Relaxed surfaces of Pd3RhSnTe (Pmn21)

Miller indices refer to the conventional cell with roughly a = 4.2 Å, b = 5.8 Å, c = 8.0 Å. A slab's termination, or an adsorbate's site, needn't be the most stable one. Unless it was free, the lattice is the bulk crystal's, which may come from another functional.

A (010) slab (24 Pd, 8 Rh, 8 Sn and 8 Te atoms), relaxed in RPBE with the first 24 atoms held:
48
Lattice="7.9699 0 0 0 8.357 0 0 0 27.2331" pbc="T T F"
Rh 3.549 0 11.191
Rh 3.549 4.179 11.191
Te 0.979 0 11.488
Te 0.979 4.179 11.488
Te 4.964 2.089 11.896
Te 4.964 6.268 11.896
Rh 7.534 2.089 12.192
Rh 7.534 6.268 12.192
Pd 2.667 2.089 13.374
Pd 2.667 6.268 13.374
Pd 5.307 0 13.859
Pd 5.307 4.179 13.859
Pd 0.49 0 14.12
Pd 0.49 4.179 14.12
Sn 6.934 2.089 14.873
Sn 6.934 6.268 14.873
Sn 2.949 0 15.2
Sn 2.949 4.179 15.2
Pd 4.475 2.089 15.953
Pd 4.475 6.268 15.953
Pd 1.322 2.089 16.213
Pd 1.322 6.268 16.213
Pd 6.652 0 16.699
Pd 6.652 4.179 16.699
Pd 5.514 0 7.463
Pd 5.513 4.179 7.462
Pd 0.573 0 7.801
Pd 0.573 4.179 7.795
Sn 7.016 2.09 8.099
Sn 7.016 6.267 8.099
Sn 3.085 0 8.453
Sn 3.083 4.179 8.452
Pd 4.563 2.089 9.289
Pd 4.563 6.268 9.289
Pd 1.5 2.088 9.629
Pd 1.5 6.269 9.629
Pd 6.619 0 10.176
Pd 6.62 4.179 10.172
Rh 3.22 0 17.823
Rh 3.912 4.179 17.761
Rh 7.367 2.228 18.399
Rh 7.367 6.129 18.399
Te 0.694 0 18.586
Te 4.792 1.952 18.696
Te 4.792 6.405 18.696
Pd 2.111 2.488 18.931
Pd 2.111 5.869 18.931
Te 0.283 4.179 19.873

A (010) slab (24 Pd, 8 Rh, 8 Sn and 8 Te atoms), relaxed in RPBE with the first 36 atoms held:
48
Lattice="7.9699 0 0 0 8.357 0 0 0 27.2331" pbc="T T F"
Pd 5.514 0 6.213
Pd 5.513 4.179 6.212
Pd 0.573 4.179 6.545
Pd 0.573 0 6.551
Sn 7.016 2.09 6.849
Sn 7.016 6.267 6.849
Sn 3.085 0 7.203
Sn 3.083 4.179 7.202
Pd 4.563 2.089 8.039
Pd 4.563 6.268 8.039
Pd 1.5 2.088 8.379
Pd 1.5 6.269 8.379
Pd 6.619 0 8.926
Pd 6.62 4.179 8.922
Rh 3.549 0 9.941
Rh 3.549 4.179 9.941
Te 0.979 0 10.238
Te 0.979 4.179 10.238
Te 4.964 2.089 10.646
Te 4.964 6.268 10.646
Rh 7.534 2.089 10.942
Rh 7.534 6.268 10.942
Pd 2.667 2.089 12.124
Pd 2.667 6.268 12.124
Pd 5.307 0 12.609
Pd 5.307 4.179 12.609
Pd 0.49 0 12.87
Pd 0.49 4.179 12.87
Sn 6.934 2.089 13.623
Sn 6.934 6.268 13.623
Sn 2.949 0 13.95
Sn 2.949 4.179 13.95
Pd 4.475 2.089 14.703
Pd 4.475 6.268 14.703
Pd 1.322 2.089 14.963
Pd 1.322 6.268 14.963
Pd 6.49 0 15.323
Pd 6.364 4.179 15.304
Rh 3.685 4.179 16.516
Rh 3.109 0 16.578
Rh 7.207 2.249 16.999
Rh 7.207 6.108 16.999
Te 0.528 0 17.208
Te 4.641 1.975 17.459
Te 4.641 6.382 17.459
Pd 1.939 2.431 17.71
Pd 1.939 5.926 17.71
Te 0.116 4.179 18.525

A (010) slab with H added as an adsorbate (1 H, 24 Pd, 8 Rh, 8 Sn and 8 Te atoms), relaxed in RPBE with the first 36 atoms held:
49
Lattice="7.9699 0 0 0 8.357 0 0 0 27.2331" pbc="T T F"
Pd 5.514 0 6.213
Pd 5.513 4.179 6.212
Pd 0.573 4.179 6.545
Pd 0.573 0 6.551
Sn 7.016 2.09 6.849
Sn 7.016 6.267 6.849
Sn 3.085 0 7.203
Sn 3.083 4.179 7.202
Pd 4.563 2.089 8.039
Pd 4.563 6.268 8.039
Pd 1.5 2.088 8.379
Pd 1.5 6.269 8.379
Pd 6.619 0 8.926
Pd 6.62 4.179 8.922
Rh 3.549 0 9.941
Rh 3.549 4.179 9.941
Te 0.979 0 10.238
Te 0.979 4.179 10.238
Te 4.964 2.089 10.646
Te 4.964 6.268 10.646
Rh 7.534 2.089 10.942
Rh 7.534 6.268 10.942
Pd 2.667 2.089 12.124
Pd 2.667 6.268 12.124
Pd 5.307 0 12.609
Pd 5.307 4.179 12.609
Pd 0.49 0 12.87
Pd 0.49 4.179 12.87
Sn 6.934 2.089 13.623
Sn 6.934 6.268 13.623
Sn 2.949 0 13.95
Sn 2.949 4.179 13.95
Pd 4.475 2.089 14.703
Pd 4.475 6.268 14.703
Pd 1.322 2.089 14.963
Pd 1.322 6.268 14.963
Pd 6.47 0 15.321
Pd 6.445 4.179 15.286
Rh 3.9 4.179 16.522
Rh 3.032 0 16.586
H 2.269 4.179 16.937
Rh 7.17 2.231 17.009
Rh 7.17 6.126 17.009
Te 0.488 0 17.205
Te 4.622 1.896 17.493
Te 4.622 6.461 17.493
Pd 1.909 2.516 17.683
Pd 1.909 5.841 17.683
Te 7.925 4.179 18.536

A (010) slab with H added as an adsorbate (1 H, 24 Pd, 8 Rh, 8 Sn and 8 Te atoms), relaxed in RPBE with the first 34 atoms held:
49
Lattice="7.9699 0 0 0 8.357 0 0 0 27.2331" pbc="T T F"
Te 0.283 4.179 6.11
Pd 2.111 2.488 7.052
Pd 2.111 5.869 7.052
Te 4.792 1.952 7.287
Te 4.792 6.405 7.287
Te 0.694 0 7.397
Rh 7.367 2.228 7.584
Rh 7.367 6.129 7.584
Rh 3.22 0 8.16
Rh 3.912 4.179 8.222
Pd 6.652 0 9.284
Pd 6.652 4.179 9.284
Pd 1.322 2.089 9.77
Pd 1.322 6.268 9.77
Pd 4.475 2.089 10.03
Pd 4.475 6.268 10.03
Sn 2.949 0 10.783
Sn 2.949 4.179 10.783
Sn 6.934 2.089 11.11
Sn 6.934 6.268 11.11
Pd 0.49 0 11.863
Pd 0.49 4.179 11.863
Pd 5.307 0 12.124
Pd 5.307 4.179 12.124
Pd 2.667 2.089 12.609
Pd 2.667 6.268 12.609
Rh 7.534 2.089 13.791
Rh 7.534 6.268 13.791
Te 4.964 2.089 14.088
Te 4.964 6.268 14.088
Te 0.979 0 14.495
Te 0.979 4.179 14.495
Rh 3.549 0 14.792
Rh 3.549 4.179 14.792
Pd 6.57 0 15.711
Pd 6.535 4.179 15.693
Pd 1.556 2.017 16.37
Pd 1.556 6.34 16.37
Pd 4.551 2.05 16.705
Pd 4.551 6.307 16.705
Sn 3.115 4.179 17.548
Sn 3.089 0 17.635
Sn 7.069 2.055 17.687
Sn 7.069 6.302 17.687
Pd 0.575 4.179 18.104
Pd 5.598 4.179 18.429
Pd 0.552 0 18.51
Pd 5.631 0 18.613
H 7.119 0 19.608

A (010) slab with H added as an adsorbate (1 H, 24 Pd, 8 Rh, 8 Sn and 8 Te atoms), relaxed in RPBE with the first 36 atoms held:
49
Lattice="7.9699 0 0 0 8.357 0 0 0 27.2331" pbc="T T F"
Pd 5.514 0 6.213
Pd 5.513 4.179 6.212
Pd 0.573 4.179 6.545
Pd 0.573 0 6.551
Sn 7.016 2.09 6.849
Sn 7.016 6.267 6.849
Sn 3.085 0 7.203
Sn 3.083 4.179 7.202
Pd 4.563 2.089 8.039
Pd 4.563 6.268 8.039
Pd 1.5 2.088 8.379
Pd 1.5 6.269 8.379
Pd 6.619 0 8.926
Pd 6.62 4.179 8.922
Rh 3.549 0 9.941
Rh 3.549 4.179 9.941
Te 0.979 0 10.238
Te 0.979 4.179 10.238
Te 4.964 2.089 10.646
Te 4.964 6.268 10.646
Rh 7.534 2.089 10.942
Rh 7.534 6.268 10.942
Pd 2.667 2.089 12.124
Pd 2.667 6.268 12.124
Pd 5.307 0 12.609
Pd 5.307 4.179 12.609
Pd 0.49 0 12.87
Pd 0.49 4.179 12.87
Sn 6.934 2.089 13.623
Sn 6.934 6.268 13.623
Sn 2.949 0 13.95
Sn 2.949 4.179 13.95
Pd 4.475 2.089 14.703
Pd 4.475 6.268 14.703
Pd 1.322 2.089 14.963
Pd 1.322 6.268 14.963
Pd 6.43 0 15.285
Pd 6.464 4.179 15.315
Rh 3.925 0 16.547
Rh 3.02 4.179 16.584
Rh 7.186 1.958 16.977
Rh 7.186 6.399 16.977
Te 0.49 4.179 17.21
Te 4.647 2.307 17.473
Te 4.647 6.05 17.473
Pd 1.909 1.615 17.66
Pd 1.909 6.742 17.66
H 2.789 0 17.853
Te 7.891 0 18.496

A (010) slab with H added as an adsorbate (1 H, 24 Pd, 8 Rh, 8 Sn and 8 Te atoms), relaxed in RPBE with the first 34 atoms held:
49
Lattice="7.9699 0 0 0 8.357 0 0 0 27.2331" pbc="T T F"
Te 0.283 4.179 6.11
Pd 2.111 2.488 7.052
Pd 2.111 5.869 7.052
Te 4.792 1.952 7.287
Te 4.792 6.405 7.287
Te 0.694 0 7.397
Rh 7.367 2.228 7.584
Rh 7.367 6.129 7.584
Rh 3.22 0 8.16
Rh 3.912 4.179 8.222
Pd 6.652 0 9.284
Pd 6.652 4.179 9.284
Pd 1.322 2.089 9.77
Pd 1.322 6.268 9.77
Pd 4.475 2.089 10.03
Pd 4.475 6.268 10.03
Sn 2.949 0 10.783
Sn 2.949 4.179 10.783
Sn 6.934 2.089 11.11
Sn 6.934 6.268 11.11
Pd 0.49 0 11.863
Pd 0.49 4.179 11.863
Pd 5.307 0 12.124
Pd 5.307 4.179 12.124
Pd 2.667 2.089 12.609
Pd 2.667 6.268 12.609
Rh 7.534 2.089 13.791
Rh 7.534 6.268 13.791
Te 4.964 2.089 14.088
Te 4.964 6.268 14.088
Te 0.979 0 14.495
Te 0.979 4.179 14.495
Rh 3.549 0 14.792
Rh 3.549 4.179 14.792
Pd 6.448 0.043 15.573
Pd 6.45 4.163 15.611
Pd 1.989 6.27 16.011
Pd 1.738 2.06 16.204
Pd 4.638 2.127 16.721
Pd 4.813 6.282 16.787
Pd 0.575 4.399 17.503
Sn 7.278 2.065 17.629
Sn 3.209 4.223 17.632
Pd 0.554 8.083 17.569
Sn 3.195 8.338 17.604
Pd 5.676 0.124 18.479
Pd 5.675 3.958 18.607
Sn 6.961 6.206 18.611
H 6.096 4.813 19.99

A (010) slab (24 Pd, 8 Rh, 8 Sn and 8 Te atoms), relaxed in RPBE with the first 36 atoms held:
48
Lattice="7.9699 0 0 0 8.357 0 0 0 27.2331" pbc="T T F"
Pd 5.514 0 6.213
Pd 5.513 4.179 6.212
Pd 0.573 4.179 6.545
Pd 0.573 0 6.551
Sn 7.016 2.09 6.849
Sn 7.016 6.267 6.849
Sn 3.085 0 7.203
Sn 3.083 4.179 7.202
Pd 4.563 2.089 8.039
Pd 4.563 6.268 8.039
Pd 1.5 2.088 8.379
Pd 1.5 6.269 8.379
Pd 6.619 0 8.926
Pd 6.62 4.179 8.922
Rh 3.549 0 9.941
Rh 3.549 4.179 9.941
Te 0.979 0 10.238
Te 0.979 4.179 10.238
Te 4.964 2.089 10.646
Te 4.964 6.268 10.646
Rh 7.534 2.089 10.942
Rh 7.534 6.268 10.942
Pd 2.667 2.089 12.124
Pd 2.667 6.268 12.124
Pd 5.307 0 12.609
Pd 5.307 4.179 12.609
Pd 0.49 0 12.87
Pd 0.49 4.179 12.87
Sn 6.934 2.089 13.623
Sn 6.934 6.268 13.623
Sn 2.949 0 13.95
Sn 2.949 4.179 13.95
Pd 4.475 2.089 14.703
Pd 4.475 6.268 14.703
Pd 1.322 2.089 14.963
Pd 1.322 6.268 14.963
Pd 6.362 0 15.31
Pd 6.494 4.179 15.321
Rh 3.724 0 16.513
Rh 3.091 4.179 16.578
Rh 7.21 1.935 16.997
Rh 7.21 6.422 16.997
Te 0.528 4.179 17.213
Te 4.647 2.218 17.461
Te 4.647 6.139 17.461
Pd 1.948 1.722 17.691
Pd 1.948 6.635 17.691
Te 0.106 0 18.51
